Relaxed structures from a DFT study of interstitial H in amorphous In-Ga oxide (In:Ga = 1:1)

They can include metastable forms and reference structures, such as a clean host or a free molecule. Learned potentials proposed many of the starting structures, and made any amorphous part.

A periodic cell (Ga36HIn36O108, charge -1), relaxed in r2SCAN:
181
Lattice="13.1439 0 0 0 13.1439 0 0 0 13.1439" pbc="T T T"
Ga 3.721 6.43 0.092
In 10.403 7.466 0.135
O 3.807 12.642 0.089
O 6.317 8.142 0.266
Ga 12.759 10.081 0.332
O 0.186 4.131 0.358
Ga 5.058 3.782 0.517
In 2.969 10.624 0.504
Ga 7.931 0.367 0.587
O 12.598 1.008 0.553
O 9.416 5.571 0.564
In 7.669 10.03 0.595
In 7.414 6.405 0.682
H 5.159 5.978 0.765
O 12.068 6.385 0.789
O 6.778 4.43 0.936
O 11.481 11.492 0.878
Ga 8.165 3.236 1.069
In 11.309 4.223 1.131
O 8.8 8.26 1.119
O 1.137 11.06 1.311
In 0.963 2.41 1.353
O 3.525 7.765 1.469
In 3.749 0.908 1.644
O 7.357 1.708 1.719
O 7.905 12.001 1.662
O 9.757 3.117 1.923
O 12.564 9.031 1.902
Ga 11.954 13.031 1.871
O 4.682 2.763 1.966
In 5.355 8.469 2.151
O 4.315 10.573 2.186
O 1.92 0.893 2.546
O 10.328 0.462 2.619
O 12.3 2.734 2.7
O 6.841 6.926 2.727
O 6.941 9.751 2.659
O 1.871 3.696 2.827
In 12.258 7.222 2.812
O 5.271 0.404 3.021
In 6.129 11.702 3.011
In 0.351 10.469 3.119
Ga 6.091 2.161 3.249
O 11.495 5.242 3.241
In 8.542 8.311 3.242
O 9.768 10.071 3.222
O 4.166 5.471 3.277
In 2.739 7.112 3.301
Ga 10.594 2.195 3.437
O 12.802 12.438 3.406
O 6.846 3.938 3.559
O 0.831 6.392 3.61
O 2.059 9.227 3.607
In 9.381 12.043 3.579
Ga 6.006 5.552 3.664
Ga 3.366 3.893 3.832
In 0.19 4.316 3.873
Ga 3.647 10.225 3.894
O 10.476 7.499 3.998
O 4.485 8.387 4.116
In 1.328 0.21 4.399
O 4.644 2.78 4.55
O 9.76 3.514 4.635
Ga 10.22 5.561 4.584
O 2.568 11.629 4.715
O 7.358 1.846 4.789
O 8.395 5.702 4.808
O 5.149 10.901 4.847
O 7.553 12.053 4.75
O 12.771 9.528 4.859
In 10.692 9.508 4.999
Ga 7.929 3.713 5.083
O 10.97 1.343 5.16
O 8.288 8.685 5.308
O 5.782 6.097 5.423
O 10.468 11.606 5.389
O 2.467 4.405 5.488
O 12.894 3.337 5.609
O 2.739 7.277 5.6
In 1.484 9.105 5.62
O 2.296 1.539 5.73
Ga 7.046 0.403 5.811
Ga 4.616 7.479 5.825
In 6.888 10.181 5.825
Ga 4.101 1.808 5.968
Ga 11.497 12.971 6.015
O 5.215 0.366 6.222
O 0.216 12.912 6.203
O 10.817 5.275 6.313
In 7.552 6.85 6.307
In 11.007 3.061 6.459
In 3.848 11.792 6.455
Ga 2.406 5.819 6.684
In 1.352 3.152 6.839
O 5.926 8.401 6.756
O 7.283 4.212 6.889
O 2.92 9.912 6.898
O 10.837 8.876 6.981
O 0.916 8.188 7.374
O 7.751 0.108 7.526
O 9.297 2.362 7.54
O 4.048 6.072 7.508
O 5.497 11.208 7.63
O 4.12 2.636 7.66
O 7.857 10.059 7.713
O 11.039 0.14 7.825
Ga 1.051 0.181 7.815
O 1.152 5.113 7.796
Ga 12.393 8.56 7.926
O 2.923 13.1 7.914
In 5.339 4.402 7.951
O 8.79 7.153 7.998
Ga 9.291 8.991 7.961
In 10.626 5.606 8.295
O 0.729 1.922 8.401
Ga 8.218 3.527 8.438
Ga 2.488 8.833 8.362
Ga 9.351 0.646 8.489
O 11.684 3.758 8.511
Ga 6.461 12.467 8.57
In 5.939 9.423 8.683
Ga 3.921 1.188 8.93
O 12.111 6.929 8.85
O 0.405 12.139 9.021
O 4.154 8.459 9.059
O 6.101 6.158 9.173
O 11.98 9.718 9.285
In 11.532 11.79 9.3
O 6.663 3.382 9.442
O 9.068 4.851 9.465
Ga 0.682 5.82 9.521
Ga 4.097 6.609 9.487
O 9.468 12.036 9.504
O 5.6 0.639 9.554
O 2.19 6.926 9.647
Ga 12.765 2.835 9.658
O 1.582 9.501 9.727
O 9.304 9.103 9.825
O 3.988 4.685 9.884
In 7.982 7.127 10.03
O 6.762 11.333 10.011
O 8.919 1.609 10.088
O 3.065 1.758 10.428
O 0.82 4.108 10.428
Ga 8.493 10.718 10.351
O 6.645 8.696 10.516
In 11.503 8.206 10.637
In 1.578 11.314 10.554
O 11.868 1.582 10.731
O 3.513 12.225 10.685
In 6.9 1.899 10.965
In 5.803 4.931 10.965
O 13.071 6.7 11.168
O 9.961 6.87 11.199
In 2.762 3.597 11.315
In 1.874 8.219 11.392
O 11.699 12.065 11.4
O 4.548 6.898 11.506
Ga 10.023 1.951 11.627
In 9.348 4.821 11.645
In 5.377 12.061 11.584
O 7.479 5.892 11.693
O 1.17 12.971 11.718
Ga 2.841 0.535 11.866
O 5.418 3.107 11.947
Ga 5.348 8.702 11.906
Ga 12.655 0.432 11.951
O 3.582 9.354 12.107
O 10.887 3.557 12.155
O 0.922 9.953 12.167
O 8.9 10.794 12.182
O 6.734 0.318 12.312
O 8.363 2.896 12.318
O 11.405 9.117 12.487
Ga 10.335 11.847 12.604
O 5.917 10.46 12.684
O 9.624 0.45 12.805
Ga 0.328 5.811 12.791
O 1.897 6.742 12.871
O 3.484 4.574 13
O 2.547 1.985 13.055

A periodic cell (Ga36HIn36O108, charge -1), relaxed in HSE06:
181
Lattice="13.1439 0 0 0 13.1439 0 0 0 13.1439" pbc="T T T"
Ga 3.648 6.417 0.054
In 10.374 7.456 0.124
O 3.835 12.678 0.126
O 6.286 8.118 0.278
Ga 12.738 10.04 0.283
O 0.166 4.15 0.376
O 9.421 5.582 0.548
In 3.087 10.685 0.525
Ga 7.914 0.371 0.589
O 12.614 1.005 0.565
Ga 5.052 3.917 0.553
In 7.649 10.037 0.594
H 5.144 5.826 0.687
In 7.426 6.408 0.689
O 12.045 6.398 0.799
O 11.502 11.49 0.852
O 6.835 4.449 0.991
Ga 8.187 3.233 1.072
In 11.302 4.234 1.124
O 8.779 8.267 1.111
O 1.189 10.939 1.203
In 0.962 2.432 1.359
O 3.59 7.651 1.493
In 3.756 0.978 1.641
O 7.383 1.713 1.731
O 7.893 12.004 1.66
O 9.779 3.118 1.925
O 12.556 9.021 1.871
Ga 11.973 13.011 1.865
O 4.704 2.809 1.953
In 5.37 8.451 2.175
O 4.346 10.543 2.213
O 1.942 0.942 2.565
O 6.942 9.755 2.647
O 10.374 0.448 2.654
O 12.312 2.758 2.704
O 6.85 6.925 2.736
O 1.868 3.73 2.83
In 12.248 7.234 2.814
O 5.29 0.411 2.974
In 0.397 10.433 3.043
In 6.135 11.711 3.019
Ga 6.096 2.165 3.245
In 8.552 8.335 3.228
O 9.762 10.085 3.232
O 11.493 5.262 3.257
O 4.179 5.465 3.326
In 2.753 7.086 3.306
O 12.892 12.391 3.342
Ga 10.621 2.203 3.441
O 6.829 3.93 3.607
O 0.83 6.424 3.613
O 2.084 9.227 3.605
In 9.383 12.049 3.583
Ga 6.025 5.554 3.687
Ga 3.367 3.882 3.837
In 0.185 4.34 3.857
Ga 3.665 10.22 3.924
O 10.466 7.51 3.993
O 4.476 8.378 4.123
In 1.357 0.196 4.391
O 4.614 2.731 4.53
O 9.756 3.505 4.641
Ga 10.213 5.562 4.594
O 2.64 11.677 4.68
O 7.565 12.057 4.749
O 7.354 1.834 4.795
O 8.394 5.688 4.833
O 12.776 9.48 4.774
O 5.183 10.893 4.849
In 10.716 9.524 4.984
Ga 7.926 3.696 5.107
O 11.021 1.366 5.172
O 8.279 8.689 5.285
O 5.809 6.118 5.437
O 10.507 11.62 5.355
O 2.479 4.369 5.504
O 12.874 3.417 5.607
O 2.75 7.25 5.629
In 1.447 9.021 5.58
Ga 7.039 0.399 5.816
O 2.281 1.528 5.757
Ga 4.628 7.48 5.825
In 6.901 10.176 5.813
Ga 4.089 1.804 5.98
Ga 11.506 12.982 6.026
O 5.207 0.358 6.212
O 0.225 12.903 6.188
O 10.773 5.278 6.335
In 7.571 6.882 6.291
In 3.857 11.799 6.448
In 10.999 3.078 6.456
Ga 2.442 5.773 6.696
O 5.93 8.414 6.742
In 1.311 3.147 6.823
O 2.906 9.916 6.785
O 7.272 4.152 6.908
O 10.825 8.942 6.984
O 0.901 8.247 7.388
O 7.737 0.109 7.535
O 4.072 6.014 7.514
O 9.323 2.352 7.564
O 4.159 2.612 7.673
O 7.836 10.071 7.692
O 5.458 11.21 7.672
O 11.027 0.105 7.827
Ga 1.058 0.168 7.803
O 1.17 5.105 7.806
Ga 12.366 8.569 7.937
O 2.927 13.086 7.925
In 5.362 4.377 7.983
O 8.763 7.178 7.999
Ga 9.272 9.008 7.964
In 10.64 5.593 8.314
Ga 2.514 8.902 8.284
O 0.722 1.908 8.38
Ga 9.347 0.637 8.5
Ga 8.228 3.509 8.453
O 11.707 3.76 8.501
Ga 6.454 12.464 8.581
In 5.928 9.415 8.667
O 12.087 6.946 8.84
Ga 3.926 1.18 8.935
O 4.148 8.412 8.957
O 0.393 12.134 9.01
O 6.101 6.154 9.191
O 11.977 9.704 9.316
In 11.529 11.776 9.308
O 6.678 3.383 9.47
O 9.086 4.838 9.458
Ga 0.709 5.777 9.544
Ga 4.074 6.591 9.464
O 9.471 12.03 9.501
O 5.595 0.627 9.575
Ga 12.773 2.821 9.649
O 2.183 6.898 9.702
O 1.726 9.55 9.706
O 9.248 9.117 9.82
O 4.001 4.678 9.894
In 7.972 7.159 10.035
O 6.766 11.339 10.023
O 8.902 1.601 10.1
O 0.848 4.062 10.418
Ga 8.492 10.737 10.364
O 3.098 1.741 10.452
O 6.582 8.688 10.504
In 1.536 11.325 10.564
O 11.868 1.61 10.748
In 11.545 8.177 10.661
O 3.498 12.193 10.759
In 6.88 1.935 11
In 5.807 4.972 10.971
O 13.026 6.617 11.15
O 9.952 6.88 11.177
In 2.783 3.579 11.308
In 1.885 8.251 11.364
O 11.667 12.109 11.392
O 4.514 6.904 11.515
Ga 10.004 1.96 11.629
In 9.342 4.837 11.635
In 5.394 12.072 11.574
O 7.487 5.919 11.694
O 1.156 12.986 11.708
Ga 2.835 0.523 11.888
Ga 5.324 8.692 11.924
Ga 12.645 0.452 11.958
O 5.427 3.196 11.993
O 0.733 9.893 11.993
O 10.856 3.566 12.163
O 3.554 9.345 12.164
O 8.88 10.821 12.196
O 6.715 0.341 12.316
O 8.356 2.908 12.319
O 11.334 9.098 12.485
Ga 10.325 11.864 12.61
O 5.894 10.459 12.688
O 9.61 0.462 12.818
Ga 0.31 5.829 12.807
O 1.838 6.821 12.883
O 3.379 4.574 13.004
O 2.534 1.972 13.07

A periodic cell (Ga36In36O108), relaxed in r2SCAN:
180
Lattice="13.1439 0 0 0 13.1439 0 0 0 13.1439" pbc="T T T"
In 10.395 7.476 0.147
O 3.81 12.674 0.133
O 6.199 8.015 0.289
Ga 12.729 10.086 0.322
O 0.175 4.134 0.376
Ga 5.06 3.627 0.536
In 2.957 10.669 0.484
Ga 7.933 0.408 0.621
O 12.596 1.006 0.576
O 9.39 5.551 0.594
In 7.684 10.077 0.613
In 7.463 6.434 0.689
O 12.022 6.366 0.804
O 6.647 4.515 0.944
O 11.462 11.492 0.885
Ga 8.106 3.319 1.095
O 8.765 8.275 1.097
In 11.286 4.203 1.171
O 1.125 11.047 1.3
In 0.948 2.413 1.365
O 3.668 7.491 1.497
In 3.738 0.852 1.74
O 7.284 1.767 1.694
O 7.895 12.032 1.688
O 12.551 9.016 1.882
Ga 11.946 13.021 1.887
O 4.637 2.718 2.026
O 9.699 3.125 1.951
In 5.365 8.471 2.173
O 4.301 10.519 2.174
O 10.317 0.459 2.631
O 1.883 0.88 2.554
O 6.952 9.752 2.647
O 12.27 2.736 2.706
O 6.851 6.911 2.737
O 1.866 3.68 2.847
In 12.258 7.218 2.825
In 6.137 11.682 3.045
O 5.281 0.378 3.077
In 0.353 10.438 3.109
In 8.541 8.308 3.248
O 9.761 10.067 3.226
Ga 6.095 2.141 3.294
O 11.494 5.239 3.26
O 4.197 5.409 3.293
In 2.759 7.023 3.321
O 12.793 12.404 3.414
Ga 10.57 2.187 3.454
O 6.868 3.914 3.557
O 0.828 6.38 3.629
O 2.063 9.173 3.576
In 9.389 12.038 3.608
Ga 6.029 5.53 3.682
Ga 3.374 3.847 3.845
In 0.182 4.305 3.891
Ga 3.629 10.199 3.893
O 10.457 7.488 3.994
O 4.473 8.354 4.109
In 1.304 0.187 4.417
O 4.659 2.756 4.588
Ga 10.214 5.551 4.596
O 9.761 3.504 4.657
O 2.57 11.619 4.689
O 7.369 1.825 4.807
O 8.386 5.682 4.824
O 12.767 9.455 4.826
O 5.145 10.864 4.842
O 7.554 12.035 4.779
In 10.689 9.494 5.004
Ga 7.934 3.696 5.103
O 10.957 1.326 5.174
O 8.278 8.68 5.315
O 5.78 6.079 5.441
O 10.475 11.587 5.405
O 2.466 4.375 5.5
O 12.889 3.307 5.616
O 2.753 7.229 5.611
In 1.473 9.019 5.591
O 2.295 1.506 5.75
Ga 7.05 0.387 5.837
Ga 4.622 7.472 5.822
In 6.883 10.173 5.855
Ga 4.1 1.78 5.998
Ga 11.488 12.961 6.037
O 5.217 0.339 6.243
O 0.208 12.896 6.221
O 10.817 5.263 6.322
In 7.552 6.846 6.312
In 3.842 11.774 6.447
In 11.006 3.046 6.476
Ga 2.412 5.781 6.706
In 1.345 3.134 6.849
O 5.92 8.384 6.768
O 2.939 9.872 6.83
O 7.28 4.186 6.908
O 10.834 8.881 6.991
O 0.927 8.188 7.392
O 4.038 6.024 7.548
O 7.747 0.098 7.554
O 9.299 2.352 7.567
O 5.485 11.18 7.639
O 4.124 2.615 7.684
O 7.849 10.044 7.74
O 11.032 0.134 7.842
Ga 1.057 0.182 7.822
O 1.141 5.099 7.814
Ga 12.396 8.564 7.931
O 2.927 13.07 7.939
In 5.347 4.377 7.965
O 8.771 7.147 8.014
Ga 9.287 8.978 7.97
In 10.621 5.595 8.301
Ga 2.511 8.861 8.333
O 0.736 1.92 8.419
Ga 9.348 0.642 8.514
Ga 8.215 3.514 8.462
O 11.693 3.759 8.533
Ga 6.451 12.441 8.58
In 5.932 9.397 8.701
O 12.081 6.942 8.842
Ga 3.922 1.173 8.951
O 0.392 12.173 9.047
O 4.146 8.422 9.062
O 6.071 6.118 9.211
O 12.005 9.725 9.296
In 11.527 11.789 9.314
O 6.657 3.361 9.468
O 9.058 4.852 9.477
Ga 0.666 5.801 9.535
Ga 4.068 6.574 9.498
O 9.464 12.043 9.53
O 5.596 0.605 9.579
Ga 12.775 2.832 9.68
O 2.167 6.906 9.706
O 1.64 9.556 9.702
O 9.316 9.101 9.835
O 3.962 4.663 9.951
In 7.946 7.083 10.035
O 6.756 11.303 10.025
O 8.923 1.618 10.119
O 3.068 1.75 10.444
Ga 8.497 10.714 10.358
O 0.826 4.104 10.473
O 6.629 8.665 10.537
In 11.42 8.216 10.614
In 1.565 11.357 10.559
O 11.868 1.599 10.761
O 3.521 12.198 10.761
In 6.907 1.864 10.975
In 5.788 4.876 11.005
O 12.991 6.677 11.148
O 9.912 6.868 11.23
In 2.77 3.588 11.376
In 1.771 8.259 11.354
O 11.698 12.083 11.414
O 4.548 6.869 11.541
In 5.405 12.043 11.603
Ga 10.021 1.961 11.658
In 9.336 4.814 11.655
O 7.454 5.861 11.712
O 1.187 12.996 11.765
Ga 2.86 0.559 11.896
Ga 5.33 8.678 11.926
Ga 12.66 0.444 11.969
O 5.382 3.018 11.958
O 0.873 9.991 12.131
O 10.872 3.562 12.193
O 3.537 9.263 12.196
O 8.897 10.811 12.191
O 6.758 0.288 12.329
O 8.323 2.926 12.352
O 11.387 9.112 12.477
Ga 10.326 11.875 12.609
O 5.911 10.41 12.707
O 9.62 0.475 12.834
Ga 0.235 5.794 12.761
O 1.769 6.794 12.871
O 2.554 2.073 13.044
O 3.672 4.689 13.055
Ga 3.556 6.509 13.114

A periodic cell (Ga36HIn36O108, charge +1), relaxed in r2SCAN:
181
Lattice="13.1439 0 0 0 13.1439 0 0 0 13.1439" pbc="T T T"
In 10.381 7.448 0.145
O 3.779 12.799 0.133
O 5.657 7.53 0.175
O 0.084 4.093 0.364
Ga 12.745 9.96 0.398
In 2.705 10.754 0.434
O 12.715 0.915 0.527
Ga 5.152 3.505 0.514
Ga 7.98 0.367 0.612
O 9.409 5.547 0.578
In 7.388 6.395 0.641
O 12.077 6.402 0.791
In 8.018 10.175 0.809
O 11.376 11.436 0.949
Ga 8.038 3.228 0.955
O 6.694 4.453 0.999
O 8.664 8.182 1.052
In 11.282 4.244 1.166
O 0.882 11.231 1.302
In 0.935 2.415 1.351
O 3.338 7.676 1.395
O 7.297 1.717 1.683
In 3.757 0.805 1.838
O 7.967 12.076 1.797
Ga 12.018 12.953 1.837
O 4.624 2.706 2.031
O 9.579 3.238 2.001
In 5.244 8.561 1.987
O 12.424 9.041 2.006
O 4.189 10.588 2.109
O 10.386 0.469 2.642
O 1.885 0.915 2.586
O 6.875 9.709 2.641
O 12.239 2.731 2.69
O 6.779 6.913 2.662
O 1.835 3.708 2.8
In 12.243 7.206 2.842
H 9.355 3.672 2.854
O 5.323 0.361 3.114
In 6.13 11.646 3.085
O 11.472 5.22 3.248
O 4.15 5.443 3.2
O 9.618 10.023 3.173
In 0.262 10.481 3.164
Ga 6.08 2.134 3.343
In 2.704 7.092 3.301
In 8.426 8.219 3.263
O 12.761 12.46 3.47
Ga 10.777 2.021 3.627
O 6.826 3.9 3.607
Ga 5.981 5.527 3.616
O 1.986 9.252 3.613
In 9.394 12.037 3.588
O 0.802 6.392 3.667
Ga 3.356 3.869 3.789
Ga 3.586 10.245 3.848
In 0.197 4.324 3.908
O 10.411 7.456 3.981
O 4.42 8.367 3.979
In 1.303 0.205 4.441
O 4.572 2.723 4.576
O 9.744 3.432 4.554
Ga 10.216 5.567 4.611
O 2.595 11.674 4.686
O 8.389 5.645 4.819
O 7.544 12.013 4.787
O 7.329 1.815 4.865
O 12.689 9.485 4.883
O 5.112 10.82 4.856
In 10.596 9.44 4.972
Ga 7.913 3.671 5.142
O 10.963 1.261 5.309
O 8.273 8.648 5.323
O 2.41 4.406 5.419
O 5.757 6.113 5.36
O 10.453 11.537 5.365
O 12.864 3.243 5.575
O 2.757 7.322 5.638
In 1.433 9.137 5.641
Ga 4.628 7.532 5.713
Ga 7.037 0.351 5.881
O 2.271 1.432 5.894
In 6.888 10.169 5.863
Ga 4.092 1.793 6.054
Ga 11.501 12.844 6.08
O 5.187 0.327 6.228
O 0.211 12.822 6.213
O 10.782 5.199 6.322
In 7.512 6.8 6.316
In 11.009 3.014 6.542
In 3.825 11.786 6.477
Ga 2.434 5.806 6.656
O 5.912 8.387 6.715
In 1.339 3.172 6.831
O 7.279 4.216 6.928
O 10.731 8.829 6.982
O 2.729 10.046 6.985
O 0.83 8.245 7.389
O 9.247 2.296 7.542
O 4.046 5.939 7.523
O 7.798 13.092 7.543
O 4.082 2.617 7.725
O 1.098 5.129 7.703
O 5.452 11.189 7.685
Ga 1.054 0.242 7.766
O 7.8 10.024 7.766
O 11.055 0.053 7.867
Ga 12.29 8.53 7.89
In 5.322 4.342 8.008
O 8.715 7.111 8.037
Ga 9.223 8.953 8.015
O 2.902 13.006 8.124
In 10.542 5.583 8.297
O 0.668 1.956 8.369
Ga 2.351 8.863 8.422
Ga 9.359 0.558 8.507
Ga 8.199 3.469 8.473
O 11.607 3.728 8.537
Ga 6.451 12.415 8.64
In 5.882 9.389 8.693
O 12.047 6.886 8.836
O 4.093 8.41 8.843
O 0.456 12.227 9.042
Ga 3.961 1.179 9.127
O 5.79 0.823 9.331
O 6.008 6.114 9.3
O 11.996 9.677 9.285
Ga 0.576 5.864 9.397
Ga 4.042 6.627 9.433
In 11.621 11.751 9.368
O 6.658 3.364 9.501
O 9.03 4.812 9.489
O 2.056 7.012 9.454
O 9.532 12.006 9.597
Ga 12.749 2.838 9.666
O 9.267 9.078 9.876
O 1.749 9.705 9.915
O 3.9 4.798 10.022
O 8.991 1.572 10.105
In 7.869 7.054 10.062
O 6.734 11.306 10.118
In 2.174 11.668 10.094
O 2.994 2.032 10.445
O 0.661 4.233 10.406
Ga 8.49 10.725 10.414
O 6.548 8.638 10.533
In 11.4 8.219 10.632
O 3.895 12.739 10.622
O 11.977 1.555 10.804
In 6.96 1.7 10.939
In 5.763 4.685 11.028
O 9.905 6.842 11.23
O 13.05 6.847 11.187
In 1.829 8.083 11.319
In 2.593 3.91 11.447
O 3.939 7.488 11.421
O 11.854 12.008 11.459
Ga 10.118 1.906 11.629
In 9.328 4.783 11.641
O 7.409 5.788 11.713
O 1.44 12.887 11.702
Ga 12.889 0.341 11.914
Ga 2.957 0.825 11.907
Ga 5.29 8.82 11.921
O 3.909 10.2 11.92
In 5.375 11.828 11.896
O 5.488 2.772 12
O 10.858 3.532 12.223
O 8.999 10.83 12.217
O 6.835 0.119 12.339
O 8.351 2.862 12.3
O 2.02 5.977 12.47
O 11.398 9.11 12.506
Ga 10.424 11.901 12.588
Ga 0.223 5.743 12.703
O 9.687 0.481 12.848
O 4.319 4.888 12.784
O 1.216 9.377 12.758
O 2.518 2.32 13.02
O 6.224 10.179 12.959
Ga 3.741 6.592 13.105

A periodic cell (Ga36HIn36O108, charge +1), relaxed in HSE06:
181
Lattice="13.1439 0 0 0 13.1439 0 0 0 13.1439" pbc="T T T"
In 10.367 7.451 0.134
O 3.753 12.811 0.13
O 5.672 7.559 0.184
O 0.063 4.111 0.386
Ga 12.763 9.938 0.406
In 2.72 10.731 0.44
O 12.734 0.915 0.541
Ga 5.172 3.52 0.515
Ga 7.969 0.361 0.612
O 9.398 5.57 0.563
In 7.383 6.401 0.642
O 12.061 6.415 0.791
In 7.999 10.177 0.78
O 11.411 11.441 0.932
Ga 8.047 3.226 0.95
O 6.714 4.458 1.009
O 8.667 8.199 1.05
In 11.268 4.257 1.158
O 0.913 11.189 1.309
In 0.939 2.432 1.353
O 3.353 7.642 1.415
O 7.316 1.718 1.684
In 3.76 0.796 1.839
O 7.98 12.064 1.792
Ga 12.039 12.946 1.842
O 4.637 2.682 2.003
O 9.585 3.255 1.984
In 5.242 8.542 2.005
O 12.439 9.035 2.017
O 4.191 10.56 2.109
O 1.903 0.947 2.599
O 6.872 9.71 2.612
O 10.418 0.453 2.673
O 12.239 2.743 2.693
O 6.786 6.914 2.666
O 1.827 3.722 2.81
In 12.229 7.205 2.841
H 9.376 3.629 2.867
O 5.34 0.339 3.074
In 6.144 11.634 3.09
O 11.457 5.231 3.247
O 4.143 5.439 3.24
In 8.434 8.243 3.247
O 9.629 10.024 3.202
In 0.275 10.466 3.167
Ga 6.068 2.124 3.337
In 2.701 7.083 3.308
O 12.81 12.445 3.453
Ga 10.802 2.015 3.64
O 6.791 3.895 3.628
Ga 5.981 5.533 3.627
O 1.993 9.258 3.644
In 9.397 12.03 3.589
O 0.795 6.401 3.651
Ga 3.34 3.867 3.811
In 0.177 4.336 3.879
Ga 3.592 10.251 3.852
O 10.407 7.462 3.986
O 4.409 8.36 3.979
In 1.329 0.197 4.437
O 4.534 2.675 4.549
O 9.727 3.414 4.532
Ga 10.201 5.571 4.609
O 2.641 11.703 4.684
O 8.379 5.63 4.828
O 5.132 10.803 4.85
O 7.55 12.008 4.787
O 7.308 1.806 4.862
O 12.697 9.48 4.885
In 10.612 9.447 4.98
Ga 7.899 3.661 5.138
O 11.003 1.282 5.326
O 8.254 8.646 5.3
O 10.478 11.548 5.346
O 2.424 4.384 5.444
O 5.769 6.134 5.366
O 12.832 3.321 5.568
In 1.426 9.099 5.648
O 2.766 7.303 5.657
Ga 4.632 7.543 5.703
Ga 7.02 0.344 5.878
O 2.248 1.446 5.905
In 6.894 10.165 5.858
Ga 4.074 1.785 6.058
Ga 11.508 12.85 6.086
O 5.171 0.313 6.211
O 0.217 12.833 6.198
O 10.723 5.193 6.331
In 7.522 6.827 6.293
In 10.992 3.03 6.539
In 3.831 11.774 6.483
Ga 2.463 5.78 6.668
O 5.907 8.398 6.707
In 1.289 3.183 6.813
O 7.27 4.172 6.928
O 10.72 8.849 6.994
O 2.733 10.031 6.958
O 0.816 8.274 7.41
O 4.061 5.895 7.543
O 7.782 13.104 7.543
O 9.267 2.293 7.566
Ga 1.059 0.25 7.749
O 4.131 2.595 7.727
O 1.109 5.131 7.705
O 7.786 10.02 7.75
O 5.44 11.191 7.703
O 11.045 0.027 7.866
Ga 12.273 8.533 7.906
In 5.344 4.32 8.015
O 8.687 7.12 8.034
Ga 9.208 8.956 8.026
O 2.901 13.01 8.117
In 10.549 5.576 8.304
O 0.661 1.96 8.355
Ga 2.36 8.873 8.416
Ga 9.357 0.548 8.511
Ga 8.203 3.465 8.473
O 11.62 3.737 8.518
Ga 6.456 12.409 8.647
In 5.871 9.386 8.679
O 12.041 6.882 8.839
O 4.093 8.389 8.824
O 0.447 12.219 9.008
Ga 3.969 1.175 9.126
O 6.006 6.091 9.312
O 11.979 9.669 9.306
O 5.786 0.801 9.363
Ga 0.587 5.862 9.397
Ga 4.045 6.612 9.424
In 11.619 11.747 9.368
O 6.669 3.36 9.506
O 9.044 4.807 9.484
O 2.057 7.016 9.456
O 9.533 11.99 9.579
Ga 12.749 2.846 9.656
O 9.239 9.077 9.879
O 1.787 9.721 9.912
O 8.983 1.55 10.118
O 3.898 4.805 10.053
In 7.849 7.059 10.056
O 6.743 11.306 10.12
In 2.144 11.692 10.082
O 3.023 2.033 10.448
O 0.666 4.232 10.395
Ga 8.494 10.731 10.422
O 6.515 8.623 10.507
In 11.413 8.206 10.646
O 3.87 12.723 10.626
O 11.973 1.594 10.816
In 6.959 1.701 10.945
In 5.765 4.686 11.03
O 9.907 6.85 11.225
O 13.062 6.848 11.189
In 1.838 8.091 11.304
In 2.589 3.907 11.441
O 3.927 7.5 11.439
O 11.834 12.054 11.443
Ga 10.1 1.919 11.635
In 9.317 4.798 11.638
O 7.407 5.8 11.708
O 1.414 12.921 11.664
Ga 12.874 0.373 11.917
Ga 2.938 0.828 11.903
Ga 5.291 8.827 11.923
O 3.918 10.201 11.95
In 5.362 11.839 11.881
O 5.515 2.795 12.004
O 10.832 3.549 12.23
O 9.019 10.836 12.22
O 6.816 0.127 12.345
O 8.35 2.871 12.295
O 2.018 5.953 12.476
O 11.413 9.092 12.512
Ga 10.431 11.915 12.596
Ga 0.223 5.754 12.717
O 4.341 4.902 12.795
O 1.224 9.359 12.751
O 9.678 0.487 12.856
O 6.246 10.203 12.904
O 2.478 2.338 12.992
Ga 3.726 6.588 13.102
